Relaxed surfaces of Mn2CrSbO6 (P21/c)

Miller indices refer to the conventional cell with roughly a = 5.2 Å, b = 5.4 Å, c = 9.2 Å, beta = 124.3°. A slab's termination, or an adsorbate's site, needn't be the most stable one. Unless it was free, the lattice is the bulk crystal's, which may come from another functional.

A (10-2) slab (8 Cr, 16 Mn, 48 O and 8 Sb atoms, net moment 4 μB), relaxed in r2SCAN+U:
80
Lattice="5.3748 0 0 0 9.2431 0 0 0 31.4206" pbc="T T F"
Sb 0.018 3.013 7.17
O 1.644 3.981 7.497
O 1.481 8.896 7.985
O 4.392 4.412 8.107
O 3.888 0.281 8.28
Mn 0.402 5.923 8.333
O 2.357 6.308 8.433
Mn 2.316 1.279 8.541
O 0.498 1.961 8.829
Mn 2.999 7.942 8.826
Cr 2.697 4.558 9.134
Cr 0.077 0.086 9.381
O 4.841 7.371 9.621
O 3.025 2.604 9.746
O 0.961 4.891 10.214
O 1.839 0.179 10.346
Mn 5.096 3.143 10.512
O 3.714 5.056 10.786
O 4.529 0.689 11.004
Sb 5.239 6.168 11.364
Sb 2.772 1.438 11.507
O 1.173 2.551 11.934
O 1.456 7.159 11.899
Mn 2.347 4.525 12.337
O 3.76 2.858 12.425
O 4.268 7.389 12.528
Mn 0.281 9.011 12.521
O 0.236 4.906 12.911
O 2.396 0.308 13.065
Cr 5.372 2.991 13.532
Cr 2.609 7.59 13.513
O 5.068 1.056 14.114
O 2.894 5.659 14.062
Mn 5.044 6.096 14.607
O 0.969 7.795 14.621
O 1.598 3.148 14.659
Mn 2.951 1.48 14.756
O 4.277 3.525 15.117
O 3.67 8.113 15.167
Sb 2.631 4.495 15.664
Sb 5.319 9.082 15.701
O 1.59 0.809 16.248
O 0.982 5.464 16.198
Mn 0.263 2.854 16.609
O 4.285 1.186 16.706
O 3.656 5.782 16.745
Mn 2.356 7.481 16.758
O 2.38 3.278 17.251
O 0.207 7.918 17.304
Cr 2.684 1.343 17.834
Cr 5.296 5.987 17.852
O 5.083 4.026 18.301
O 2.923 8.672 18.454
Mn 2.969 4.566 18.845
O 1.581 6.188 18.838
O 1.073 1.476 18.94
Mn 5.035 9.052 19.028
O 3.86 1.783 19.431
O 4.143 6.418 19.466
Sb 0.084 2.896 19.858
Sb 2.551 7.409 20.002
O 1.841 3.645 20.362
O 1.026 8.521 20.58
Mn 2.409 1.191 20.854
O 4.527 4.155 21.019
O 3.648 8.686 21.151
O 0.338 1.73 21.619
O 2.154 6.206 21.744
Cr 2.765 4.248 21.984
Cr 0.01 9.019 22.231
O 3.185 2.373 22.536
Mn 0.311 5.635 22.539
Mn 5.003 3.055 22.825
O 5.045 7.269 22.932
Mn 3.089 7.654 23.033
O 1.201 4.053 23.085
O 1.705 9.165 23.258
O 4.168 4.681 23.38
O 4.331 0.353 23.868
Sb 2.705 1.321 24.196
